Relaxed structures from a DFT study of In in place of Li at the 180° domain wall on (11-20) in R3c LiNbO3

They can include metastable forms and reference structures, such as a clean host or a free molecule. Learned potentials proposed many of the starting structures, and made any amorphous part.

The defect with the wall at one place (InLi43Nb44O132, charge +2), relaxed in r2SCAN+rVV10:
220
Lattice="9.2254 2.9541 0 -9.2254 5.9081 0 4.6119 1.4767 28.1051" pbc="T T T"
O -1.556 2.24 0.302
O 3.073 4.885 0.348
O -6.173 5.202 0.301
O -1.542 7.836 0.345
O 3.157 2.033 0.635
O -1.452 4.983 0.633
Nb -2.813 3.519 1.326
Nb 4.114 3.513 1.268
Li 0.206 3.565 1.342
Li 7.066 3.562 1.313
Nb -7.413 6.457 1.316
Li -4.417 6.518 1.334
Nb -0.511 6.471 1.277
Li 2.461 6.522 1.319
O 5.481 4.977 1.963
O 0.863 7.925 1.959
O 5.469 2.264 2.209
O 0.857 5.221 2.208
O 0.88 1.92 2.268
O -3.735 4.882 2.268
O -1.419 3.388 2.827
O -6.032 6.341 2.831
O 3.188 3.744 2.929
O -1.43 6.69 2.93
O 7.793 3.496 3.165
O 3.183 6.454 3.17
Nb -0.521 2.027 3.825
Li 2.489 2.069 3.818
Nb -5.138 4.984 3.84
Li -2.125 5.02 3.829
Nb 1.784 4.982 3.847
Li 4.764 4.985 3.844
Li 0.156 7.937 3.843
Nb -2.833 7.942 3.852
O 0.881 3.483 4.504
O -3.733 6.439 4.507
O 0.878 0.767 4.736
O -3.731 3.726 4.737
O 5.513 3.393 4.83
O 0.904 6.345 4.83
O 3.209 4.867 5.388
O -1.404 7.822 5.385
O -1.424 2.248 5.477
O -6.038 5.202 5.487
O 3.185 2.005 5.711
O -1.426 4.96 5.711
Nb -2.825 3.498 6.38
Li 0.184 3.542 6.391
Nb 4.086 3.505 6.371
Li 7.075 3.505 6.375
Nb -7.446 6.459 6.378
Li -4.423 6.499 6.392
Nb -0.522 6.46 6.364
Li 2.461 6.457 6.374
O 5.488 4.973 7.049
O 0.875 7.93 7.051
O 5.492 2.263 7.288
O 0.88 5.217 7.288
O 0.888 1.91 7.39
O -3.723 4.86 7.39
O -1.426 3.398 7.951
O 3.162 3.742 8.009
O -6.04 6.358 7.953
O -1.451 6.695 8.004
O 7.786 3.496 8.257
O 3.174 6.451 8.257
Nb -0.496 2.032 8.894
Li 2.503 2.09 8.882
Nb -5.112 4.994 8.883
Li -2.1 5.041 8.875
Nb 1.8 4.993 8.949
Li 4.756 5.037 8.898
Nb -2.805 7.941 8.948
Li 0.149 7.993 8.905
O 0.853 3.506 9.585
O -3.758 6.456 9.585
O 5.377 3.404 9.868
O 9.976 3.718 9.919
O 0.763 6.36 9.87
O 5.366 6.665 9.915
O 3.08 4.836 10.511
O -1.531 7.788 10.507
O 3.092 8.111 10.549
O 7.702 5.155 10.554
O 2.979 2.099 10.838
O -1.631 5.048 10.838
Nb -2.6 3.548 11.405
Nb -7.197 6.499 11.422
Li 1.346 3.537 11.52
Li 8.292 3.506 11.495
Nb 4.33 3.591 11.476
Li -3.274 6.49 11.524
Nb -0.282 6.54 11.486
Li 3.665 6.464 11.5
O 5.264 5.077 12.16
O 0.652 8.031 12.159
O 0.682 1.888 12.424
O -3.932 4.836 12.419
O 5.236 2.22 12.478
O 0.631 5.171 12.477
O 2.938 3.709 13.034
O -1.68 6.662 13.025
O -1.688 3.34 13.147
O -6.296 6.297 13.139
O 7.57 3.603 13.37
O 2.95 6.553 13.375
Li 3.65 2.079 13.969
Li -0.999 5.024 13.973
Nb 2.039 5.054 14.01
Li 5.944 5.092 14.011
Nb 8.928 5.114 13.986
Nb -2.58 8.016 13.999
Li 1.326 8.027 14.018
Nb 4.334 8.047 14.004
O 0.606 3.632 14.713
O -4.009 6.587 14.703
O 5.253 3.422 14.939
O 0.613 6.35 14.928
O 9.809 3.732 15.053
O 5.201 6.679 15.055
O 7.515 5.197 15.633
O 2.897 8.15 15.605
O 2.895 4.857 15.695
O -1.73 7.803 15.672
O 2.937 2.173 15.883
O -1.72 5.101 15.915
Nb 11.23 3.635 16.454
Nb -0.347 6.465 16.521
Nb 6.578 6.512 16.545
Li 8.226 3.538 16.565
Li 1.33 3.635 16.576
Nb 4.353 3.606 16.562
Li 3.558 6.543 16.598
Li -3.324 6.574 16.594
O 0.524 8.079 17.212
O 5.193 5.133 17.287
O 9.83 4.9 17.533
O 5.191 7.859 17.51
O 5.184 2.265 17.577
O 0.585 5.236 17.585
O 2.896 3.704 18.159
O -1.723 6.717 18.165
O 2.815 9.286 18.223
O 7.485 6.396 18.25
O 7.521 3.651 18.486
O 2.825 6.599 18.531
Nb 8.84 5.169 19.091
Li 3.605 2.091 19.151
Nb 6.616 2.135 19.165
Nb 2.012 4.959 19.188
Li 5.865 5.087 19.197
Li -1.032 5.151 19.2
In 1.223 8.045 19.173
Nb 4.352 8.035 19.157
O 0.577 3.673 19.841
O -4.045 6.613 19.828
O 5.194 3.411 20.067
O 0.523 6.317 20.088
O 9.735 3.809 20.184
O 5.167 6.7 20.158
O 7.471 5.245 20.717
O 2.816 8.221 20.716
O 2.906 4.888 20.813
O -1.69 7.855 20.781
O 2.888 2.181 21.059
O -1.751 5.131 21.074
Nb 4.343 3.589 21.745
Li 8.222 3.64 21.692
Li -3.332 6.53 21.742
Li 3.59 6.588 21.726
Li 1.298 3.601 21.762
Nb 11.23 3.691 21.848
Nb 6.624 6.557 21.762
Nb -0.353 6.535 21.852
O 5.216 5.112 22.402
O 0.613 8.054 22.375
O 9.813 4.869 22.64
O 5.179 7.82 22.633
O 5.216 2.242 22.704
O 0.593 5.188 22.72
O 2.902 3.733 23.273
O -1.727 6.679 23.282
O 7.539 6.359 23.386
O 2.942 9.343 23.412
O 7.534 3.629 23.604
O 2.904 6.599 23.62
Li 3.667 2.159 24.306
Nb 6.618 2.168 24.327
Li 5.91 5.04 24.307
Li -0.966 5.074 24.317
Nb 2.046 5.079 24.301
Li 1.32 7.962 24.328
Nb 4.351 8.008 24.325
Nb 8.92 5.069 24.353
O 0.641 3.602 24.951
O -3.963 6.553 24.956
O 5.234 3.349 25.178
O 0.615 6.299 25.184
O 9.855 3.712 25.284
O 5.247 6.657 25.288
O 7.552 5.169 25.848
O 2.938 8.127 25.848
O 2.985 4.839 25.907
O -1.631 7.795 25.901
O 12.185 5.08 26.159
O 7.571 8.029 26.166
Li 1.365 3.519 26.824
Li 8.259 3.529 26.812
Li -3.236 6.474 26.822
Li 3.626 6.489 26.8
Nb 2.026 9.501 26.832
Nb 4.319 3.557 26.913
Nb -0.275 6.511 26.883
Nb 6.625 6.558 26.856
O 5.289 5.053 27.489
O 0.671 8.014 27.484
O 5.39 2.207 27.77
O 10.001 4.84 27.812
O 0.778 5.163 27.775
O 5.388 7.789 27.807

The defect with the wall at one place (InLi43Nb44O132, charge +2), relaxed in r2SCAN+rVV10:
220
Lattice="9.2254 2.9541 0 -9.2254 5.9081 0 4.6119 1.4767 28.1051" pbc="T T T"
O -1.581 2.282 0.296
O 3.021 4.917 0.337
O -6.196 5.238 0.292
O -1.594 7.869 0.333
O 3.128 2.069 0.621
O -1.482 5.019 0.621
Nb 4.098 3.569 1.188
Nb -0.531 6.525 1.204
Nb 1.78 0.575 1.27
Nb -2.831 3.524 1.261
Li 0.155 3.579 1.303
Li 7.06 3.607 1.284
Li -4.451 6.535 1.306
Li 2.432 6.565 1.278
O 5.458 4.995 1.944
O 0.846 7.949 1.943
O 5.43 2.282 2.202
O 0.816 5.231 2.207
O 0.868 1.946 2.262
O -3.737 4.897 2.263
O -1.439 3.409 2.818
O -6.047 6.365 2.809
O 3.186 3.778 2.931
O -1.431 6.73 2.923
O 7.773 3.52 3.158
O 3.154 6.471 3.153
Nb -0.54 2.063 3.793
Li 2.5 2.093 3.755
Nb -5.146 5.01 3.782
Li -2.15 5.039 3.752
Nb 1.796 4.958 3.769
Li 4.781 4.979 3.795
Nb -2.836 7.933 3.787
Li 0.171 7.952 3.801
O 0.893 3.487 4.497
O -3.718 6.44 4.487
O 0.886 0.768 4.711
O -3.755 3.696 4.723
O 5.523 3.394 4.838
O 0.915 6.341 4.837
O 3.209 4.876 5.416
O -1.399 7.831 5.388
O -1.397 2.261 5.479
O -5.996 5.224 5.455
O 3.218 2.018 5.699
O -1.438 4.946 5.666
Nb -0.506 6.438 6.237
Nb 1.846 0.653 6.304
Nb -2.854 3.512 6.345
Nb 4.146 3.561 6.328
Li 2.498 6.534 6.349
Li 0.17 3.482 6.36
Li 7.165 3.529 6.381
Li -4.403 6.451 6.377
O 0.974 7.901 6.995
O 5.531 4.94 7.071
O 5.533 2.214 7.293
O 0.895 5.172 7.316
O 0.914 1.882 7.369
O -3.684 4.853 7.361
O -1.396 3.415 7.943
O -6.003 6.31 7.949
O 3.24 3.678 8.034
O -1.317 6.694 8.007
O 7.9 3.474 8.314
O 3.203 6.422 8.27
Nb 1.883 4.903 8.874
Nb -5.117 4.983 8.948
Li -2.104 5.028 8.932
Nb -2.853 7.946 8.939
Li 2.531 1.965 8.983
Nb -0.514 2.159 8.971
Li 4.858 4.984 8.98
In 0.276 7.935 8.956
O 0.922 3.446 9.625
O -3.681 6.414 9.612
O 5.558 3.372 9.942
O 10.201 3.755 9.873
O 5.531 6.661 9.85
O 0.989 6.263 9.967
O 3.254 4.827 10.5
O -1.317 7.76 10.499
O 7.818 5.184 10.596
O 3.19 8.126 10.565
O -1.389 4.937 10.842
O 3.25 1.987 10.858
Li 0.2 3.516 11.546
Nb 4.101 3.515 11.545
Li 7.135 3.482 11.51
Li 2.503 6.432 11.475
Li -4.394 6.496 11.525
Nb 6.382 6.483 11.528
Nb -0.506 6.382 11.631
Nb 1.852 9.444 11.635
O 5.508 4.96 12.186
O 0.887 7.925 12.159
O 5.546 2.252 12.417
O 0.911 5.202 12.423
O 0.906 1.929 12.504
O -3.717 4.876 12.487
O -1.403 3.385 13.056
O -5.999 6.347 13.066
O 3.186 3.713 13.169
O -1.443 6.637 13.195
O 7.82 3.472 13.403
O 3.19 6.442 13.388
Li 2.465 2.043 14.1
Nb 6.374 2.063 14.109
Li -2.166 4.957 14.089
Nb 1.804 5.001 14.135
Li 4.814 5.031 14.092
Nb 8.679 4.992 14.084
Nb 4.106 7.903 14.11
Li 0.18 8.017 14.112
O 0.857 3.515 14.735
O -3.763 6.473 14.74
O 10.108 3.773 14.968
O 5.49 6.721 14.962
O 5.477 3.415 15.072
O 0.869 6.359 15.067
O 3.173 4.902 15.631
O -1.438 7.852 15.631
O 7.739 5.231 15.691
O 3.13 8.184 15.685
O 3.153 2.042 15.949
O -1.462 4.991 15.942
Nb 4.099 3.512 16.638
Li 0.134 3.597 16.607
Li 7.1 3.58 16.584
Li -4.49 6.55 16.607
Nb -0.527 6.476 16.615
Li 2.467 6.54 16.594
Nb 10.999 3.559 16.666
Nb 6.405 6.513 16.697
O 5.435 5.018 17.273
O 0.826 7.966 17.268
O 5.335 2.281 17.591
O 9.946 4.908 17.558
O 0.723 5.231 17.595
O 5.334 7.864 17.554
O 3.039 3.709 18.237
O 7.668 6.354 18.191
O -1.572 6.666 18.233
O 3.059 9.3 18.19
O 7.564 3.611 18.522
O 2.954 6.561 18.524
Li 3.65 2.071 19.207
Nb 6.623 2.121 19.165
Li -0.955 5.032 19.201
Li 5.908 5.028 19.231
Nb 1.998 5.08 19.156
Nb 8.925 5.074 19.213
Li 1.303 7.983 19.222
Nb 4.3 8.044 19.205
O -3.976 6.576 19.848
O 0.63 3.617 19.851
O 5.255 3.372 20.097
O 0.643 6.329 20.098
O 9.846 3.711 20.157
O 5.232 6.673 20.156
O 7.53 5.206 20.716
O 2.918 8.161 20.72
O 2.923 4.85 20.818
O -1.685 7.811 20.819
O 2.928 2.14 21.059
O -1.682 5.098 21.054
Li 1.347 3.607 21.732
Nb 4.327 3.61 21.735
Li 8.236 3.573 21.718
Nb 11.248 3.608 21.728
Li 3.621 6.524 21.707
Li -3.27 6.564 21.731
Nb -0.281 6.558 21.74
Nb 6.632 6.565 21.714
O 5.23 5.111 22.392
O 0.618 8.063 22.395
O 9.841 4.867 22.625
O 5.232 7.827 22.624
O 5.207 2.248 22.719
O 0.597 5.2 22.718
O 2.902 3.726 23.277
O -1.71 6.679 23.274
O 7.534 6.346 23.367
O 2.922 9.3 23.375
O 7.535 3.633 23.601
O 2.925 6.588 23.601
Li 3.649 2.135 24.263
Nb 6.633 2.132 24.254
Li -0.965 5.088 24.264
Nb 2.024 5.087 24.26
Li 5.925 5.05 24.279
Nb 8.935 5.095 24.268
Li 1.307 8.002 24.28
Nb 4.33 8.043 24.266
O 0.622 3.62 24.938
O -3.991 6.573 24.94
O 5.23 3.377 25.177
O 0.618 6.33 25.177
O 9.833 3.733 25.278
O 5.221 6.684 25.278
O 7.536 5.196 25.84
O 2.925 8.145 25.842
O 2.948 4.851 25.899
O -1.665 7.806 25.894
O 12.162 5.097 26.146
O 7.55 8.052 26.145
Li 1.354 3.557 26.786
Nb 4.311 3.601 26.837
Li 8.21 3.551 26.764
Nb 11.222 3.599 26.772
Li -3.264 6.508 26.793
Li 3.607 6.503 26.771
Nb -0.309 6.56 26.837
Nb 6.606 6.562 26.783
O 5.257 5.088 27.473
O 0.642 8.047 27.473
O 5.347 2.235 27.759
O 9.969 4.884 27.803
O 0.733 5.19 27.758
O 5.359 7.83 27.807

The defect with the wall at one place (InLi43Nb44O132, charge +2), relaxed in r2SCAN+rVV10:
220
Lattice="9.2254 2.9541 0 -9.2254 5.9081 0 4.6119 1.4767 28.1051" pbc="T T T"
O -1.586 2.275 0.303
O 3.03 4.908 0.342
O -6.197 5.228 0.303
O -1.581 7.862 0.343
O 3.124 2.056 0.626
O -1.489 5.01 0.628
Nb 4.082 3.55 1.225
Nb -0.526 6.502 1.224
Nb -2.831 3.513 1.28
Li 0.169 3.578 1.312
Li 7.04 3.592 1.289
Nb -7.446 6.47 1.282
Li -4.445 6.532 1.312
Li 2.427 6.545 1.288
O 5.452 4.99 1.955
O 0.84 7.946 1.956
O 5.429 2.275 2.205
O 0.816 5.231 2.207
O 0.853 1.939 2.268
O -3.76 4.892 2.268
O -1.449 3.412 2.828
O -6.061 6.367 2.828
O 3.168 3.769 2.924
O -1.444 6.725 2.925
O 7.76 3.522 3.159
O 3.147 6.476 3.158
Nb -0.542 2.055 3.788
Li 2.472 2.095 3.792
Nb -5.153 5.009 3.785
Li -2.139 5.049 3.789
Nb 1.768 4.982 3.81
Li 4.745 4.982 3.816
Nb -2.846 7.935 3.805
Li 0.132 7.935 3.815
O 0.871 3.488 4.496
O -3.743 6.444 4.497
O 0.849 0.765 4.729
O -3.762 3.722 4.728
O 5.503 3.396 4.829
O 0.892 6.35 4.833
O 3.196 4.879 5.384
O -1.419 7.833 5.387
O -1.426 2.269 5.478
O -6.042 5.222 5.477
O 3.164 2.019 5.707
O -1.442 4.971 5.702
Nb -2.834 3.495 6.33
Nb 4.093 3.518 6.324
Li 7.068 3.519 6.35
Nb -7.45 6.442 6.332
Nb -0.525 6.476 6.326
Li 2.461 6.469 6.349
Li 0.187 3.544 6.356
Li -4.428 6.499 6.361
O 5.491 4.978 7.038
O 0.874 7.928 7.047
O 5.48 2.261 7.288
O 0.871 5.208 7.292
O 0.886 1.907 7.386
O -3.727 4.861 7.386
O -1.435 3.414 7.956
O 3.179 3.758 8.005
O -6.048 6.363 7.952
O -1.45 6.697 7.998
O 7.779 3.508 8.252
O 3.172 6.453 8.26
Nb -0.499 2.057 8.841
Li 2.514 2.109 8.818
Nb -5.11 5.009 8.845
Li -2.125 5.039 8.852
Nb 1.819 4.969 8.913
Li 4.764 5.027 8.865
Nb -2.79 7.918 8.917
Li 0.152 7.977 8.892
O 0.862 3.494 9.582
O -3.76 6.451 9.582
O 5.397 3.414 9.867
O 9.98 3.702 9.904
O 0.768 6.346 9.861
O 5.376 6.651 9.907
O 3.076 4.827 10.537
O -1.536 7.781 10.49
O 3.101 8.115 10.541
O 7.716 5.157 10.555
O 3.002 2.112 10.803
O -1.651 5.043 10.831
Nb -7.198 6.527 11.329
Nb 4.357 3.58 11.447
Nb -0.35 6.429 11.41
Nb 6.579 6.434 11.387
Li 8.289 3.467 11.486
Li 1.361 3.56 11.506
Li -3.311 6.495 11.531
Li 3.564 6.47 11.527
O 0.61 8.038 12.102
O 5.279 5.08 12.189
O 0.689 1.884 12.441
O -3.946 4.835 12.419
O 5.231 2.223 12.475
O 0.641 5.205 12.486
O 2.948 3.68 13.046
O -1.669 6.698 13.034
O -1.675 3.392 13.139
O -6.339 6.274 13.131
O 7.582 3.61 13.375
O 2.879 6.562 13.433
Li 3.629 2.045 14.028
Nb 8.873 5.163 13.967
Nb -2.586 8.029 14.037
Nb 4.392 8.016 14.037
Nb 2.04 4.936 14.068
Li -1.002 5.114 14.075
Li 5.916 5.081 14.095
In 1.266 8.033 14.068
O 0.621 3.646 14.74
O -4 6.583 14.72
O 5.24 3.396 14.959
O 0.563 6.301 14.984
O 9.765 3.782 15.089
O 5.188 6.673 15.063
O 7.504 5.222 15.608
O 2.85 8.195 15.625
O 2.924 4.862 15.71
O -1.677 7.821 15.669
O 2.921 2.164 15.947
O -1.721 5.112 15.961
Li 1.318 3.6 16.648
Nb 4.362 3.583 16.623
Li 8.24 3.615 16.572
Li -3.312 6.528 16.625
Nb 6.644 6.538 16.636
Li 3.608 6.566 16.615
Nb 11.25 3.673 16.718
Nb -0.333 6.527 16.728
O 5.227 5.103 17.292
O 0.615 8.046 17.268
O 9.833 4.874 17.53
O 5.202 7.821 17.524
O 5.224 2.238 17.599
O 0.601 5.182 17.616
O 2.918 3.727 18.178
O -1.713 6.673 18.184
O 7.532 6.348 18.276
O 2.933 9.331 18.303
O 7.531 3.627 18.503
O 2.905 6.596 18.517
Li 3.655 2.132 19.203
Nb 6.63 2.144 19.206
Li -0.982 5.048 19.213
Nb 2.052 5.064 19.186
Li 5.931 5.059 19.187
Nb 8.941 5.061 19.221
Li 1.334 7.984 19.206
Nb 4.362 8.001 19.199
O 0.62 3.619 19.842
O -3.987 6.571 19.845
O 5.218 3.379 20.074
O 0.6 6.33 20.075
O 9.838 3.713 20.163
O 5.231 6.659 20.17
O 7.533 5.192 20.742
O 2.921 8.148 20.743
O 2.934 4.873 20.823
O -1.682 7.828 20.817
O 2.915 2.149 21.066
O -1.7 5.098 21.073
Li 1.343 3.568 21.745
Li 8.267 3.576 21.748
Li -3.272 6.519 21.743
Nb -0.262 6.532 21.742
Li 3.642 6.536 21.738
Nb 6.651 6.542 21.749
Nb 2.047 9.489 21.735
Nb 4.337 3.58 21.76
O 5.238 5.091 22.399
O 0.623 8.051 22.393
O 9.837 4.852 22.638
O 5.226 7.801 22.639
O 5.224 2.229 22.71
O 0.612 5.183 22.711
O 2.916 3.724 23.276
O -1.699 6.679 23.275
O 7.545 6.347 23.389
O 2.933 9.301 23.386
O 7.534 3.629 23.615
O 2.921 6.582 23.613
Li 3.649 2.125 24.286
Li 5.933 5.032 24.301
Li -0.96 5.082 24.283
Nb 2.029 5.079 24.279
Nb 8.953 5.072 24.287
Nb -2.576 8.026 24.275
Li 1.314 7.991 24.295
Nb 4.333 8.029 24.291
O 0.636 3.609 24.945
O -3.979 6.564 24.944
O 5.228 3.36 25.182
O 0.617 6.314 25.181
O 9.84 3.715 25.288
O 5.226 6.671 25.288
O 2.93 8.14 25.85
O 2.959 4.847 25.905
O 7.542 5.186 25.851
O -1.653 7.801 25.906
O 12.163 5.092 26.156
O 7.55 8.046 26.154
Li 1.348 3.535 26.806
Li 8.228 3.548 26.784
Nb 4.315 3.586 26.85
Nb 11.228 3.598 26.805
Li -3.265 6.49 26.807
Li 3.616 6.502 26.785
Nb 6.616 6.551 26.799
Nb -0.301 6.54 26.854
O 5.261 5.075 27.482
O 0.65 8.027 27.483
O 5.347 2.222 27.767
O 9.972 4.862 27.812
O 0.735 5.175 27.766
O 5.359 7.817 27.813

The defect with the wall at one place (InLi43Nb44O132, charge +2), relaxed in r2SCAN+rVV10:
220
Lattice="9.2254 2.9541 0 -9.2254 5.9081 0 4.6119 1.4767 28.1051" pbc="T T T"
O -1.577 2.266 0.296
O 3.034 4.906 0.344
O -6.189 5.219 0.294
O -1.579 7.86 0.344
O 3.128 2.052 0.623
O -1.486 5.006 0.624
Nb 4.085 3.546 1.226
Nb -0.53 6.5 1.229
Nb -2.831 3.517 1.29
Li 0.159 3.572 1.314
Li 7.045 3.591 1.29
Nb -7.447 6.476 1.292
Li -4.453 6.526 1.313
Li 2.428 6.547 1.287
O 0.845 7.938 1.95
O 5.457 4.984 1.951
O 5.424 2.271 2.206
O 0.812 5.226 2.206
O 0.853 1.934 2.257
O -3.76 4.888 2.257
O -1.445 3.408 2.819
O -6.057 6.362 2.818
O 3.167 3.77 2.927
O -1.445 6.724 2.927
O 7.755 3.514 3.161
O 3.141 6.47 3.158
Nb -0.554 2.05 3.806
Li 2.472 2.09 3.795
Nb -5.163 5.003 3.799
Li -2.142 5.043 3.792
Nb 1.762 4.98 3.805
Li 4.752 4.983 3.812
Nb -2.858 7.938 3.81
Li 0.134 7.939 3.807
O 0.867 3.487 4.491
O -3.748 6.441 4.494
O 0.848 0.764 4.718
O -3.766 3.72 4.714
O 5.489 3.389 4.838
O 0.878 6.343 4.841
O 3.178 4.89 5.4
O -1.434 7.841 5.401
O -1.436 2.273 5.466
O -6.054 5.225 5.464
O 3.16 2.027 5.71
O -1.447 4.979 5.708
Nb 1.75 0.564 6.346
Nb 4.067 3.54 6.336
Li 7.053 3.556 6.344
Nb -0.534 6.491 6.323
Nb -2.873 3.534 6.35
Li 0.144 3.538 6.352
Li -4.474 6.485 6.362
Li 2.457 6.498 6.356
O 5.491 4.971 7.037
O 0.875 7.926 7.047
O 5.472 2.243 7.296
O 0.86 5.194 7.305
O 0.87 1.925 7.363
O -3.743 4.872 7.364
O -1.436 3.411 7.933
O -6.049 6.364 7.928
O 3.196 3.742 8.036
O -1.426 6.689 8.027
O 7.772 3.506 8.253
O 3.163 6.447 8.269
Nb -0.545 2.061 8.861
Li 2.48 2.078 8.855
Nb -5.184 5.019 8.9
Li -2.162 5.011 8.881
Nb 1.779 4.968 8.912
Li 4.764 5.008 8.881
Nb -2.809 7.897 8.883
Li 0.183 7.947 8.93
O 0.873 3.476 9.602
O -3.743 6.435 9.585
O 10.078 3.724 9.816
O 5.458 6.672 9.835
O 5.506 3.385 9.939
O 0.88 6.323 9.947
O 3.184 4.862 10.527
O -1.433 7.817 10.485
O 7.767 5.224 10.561
O 3.155 8.194 10.556
O 3.164 2.028 10.809
O -1.475 4.961 10.797
Nb 1.828 0.72 11.407
Li 7.256 3.531 11.425
Nb 4.226 3.554 11.419
Li -4.41 6.513 11.437
Nb -0.503 6.452 11.43
Li 2.491 6.526 11.424
Nb 6.419 6.462 11.42
Li 0.17 3.569 11.461
O 0.814 7.974 12.066
O 5.456 4.998 12.172
O -3.853 4.875 12.419
O 0.734 1.906 12.456
O 5.335 2.234 12.48
O 0.725 5.222 12.497
O -1.527 3.41 13.072
O 3.09 3.655 13.097
O -6.232 6.271 13.113
O -1.523 6.694 13.094
O 7.599 3.593 13.391
O 2.91 6.542 13.442
Nb 2.04 4.894 14.008
Nb -2.601 8.013 14.032
Nb 4.393 7.998 14.043
Li 3.67 2.012 14.065
Li 5.843 5.021 14.129
Li -0.927 5.108 14.102
Nb 8.806 5.155 14.069
In 1.303 7.999 14.076
O -3.965 6.549 14.729
O 0.652 3.615 14.751
O 5.274 3.361 14.989
O 0.597 6.282 15.015
O 5.21 6.643 15.042
O 9.8 3.746 15.079
O 7.512 5.216 15.595
O 2.886 8.184 15.62
O 2.929 4.838 15.696
O -1.673 7.797 15.686
O 2.943 2.143 15.947
O -1.699 5.09 15.956
Li 1.343 3.625 16.649
Nb 4.348 3.595 16.633
Li 8.23 3.581 16.598
Li 3.568 6.539 16.602
Li -3.299 6.56 16.635
Nb 11.258 3.67 16.721
Nb -0.323 6.535 16.726
Nb 6.618 6.576 16.667
O 5.236 5.102 17.295
O 0.631 8.044 17.28
O 9.842 4.868 17.521
O 5.216 7.816 17.514
O 5.215 2.245 17.615
O 0.596 5.181 17.631
O 2.913 3.724 18.178
O -1.717 6.667 18.188
O 7.542 6.345 18.265
O 2.945 9.325 18.301
O 7.534 3.626 18.504
O 2.91 6.592 18.513
Li 3.665 2.133 19.202
Nb 6.631 2.139 19.206
Li 5.939 5.04 19.195
Nb 8.952 5.049 19.225
Li -0.964 5.052 19.212
Nb 2.048 5.065 19.192
Li 1.337 7.975 19.21
Nb 4.356 7.994 19.215
O 0.625 3.609 19.845
O -3.983 6.558 19.846
O 5.22 3.371 20.079
O 0.604 6.325 20.079
O 9.849 3.704 20.155
O 5.24 6.652 20.16
O 7.542 5.191 20.735
O 2.932 8.144 20.739
O 2.937 4.872 20.822
O -1.679 7.827 20.815
O 2.918 2.143 21.065
O -1.696 5.094 21.069
Li 3.645 6.527 21.748
Nb 2.052 9.489 21.746
Li 1.347 3.563 21.753
Nb 4.34 3.574 21.767
Li 8.268 3.57 21.752
Li -3.263 6.515 21.752
Nb -0.262 6.527 21.75
Nb 6.66 6.538 21.753
O 5.247 5.088 22.396
O 0.631 8.047 22.39
O 9.842 4.841 22.635
O 5.231 7.792 22.635
O 5.227 2.222 22.708
O 0.615 5.177 22.709
O 2.918 3.722 23.273
O -1.697 6.677 23.272
O 7.558 6.346 23.386
O 2.945 9.3 23.384
O 7.537 3.627 23.613
O 2.924 6.581 23.613
Li 3.658 2.126 24.291
Li 5.934 5.019 24.307
Li -0.953 5.085 24.287
Nb 2.033 5.079 24.288
Nb 8.957 5.064 24.292
Nb -2.574 8.027 24.284
Li 1.316 7.976 24.301
Nb 4.342 8.019 24.294
O 0.646 3.598 24.944
O -3.969 6.553 24.943
O 5.232 3.347 25.179
O 0.621 6.301 25.179
O 9.846 3.705 25.285
O 5.233 6.661 25.284
O 7.549 5.182 25.848
O 2.938 8.135 25.848
O 2.971 4.843 25.901
O -1.641 7.797 25.902
O 12.166 5.084 26.155
O 7.554 8.039 26.153
Li 1.36 3.526 26.811
Li 8.235 3.542 26.786
Li -3.255 6.481 26.812
Li 3.625 6.495 26.788
Nb 6.619 6.546 26.804
Nb 2.007 9.499 26.805
Nb 4.319 3.574 26.863
Nb -0.297 6.528 26.868
O 5.27 5.066 27.48
O 0.658 8.02 27.481
O 5.359 2.21 27.761
O 9.973 4.853 27.81
O 0.746 5.164 27.761
O 5.36 7.806 27.81
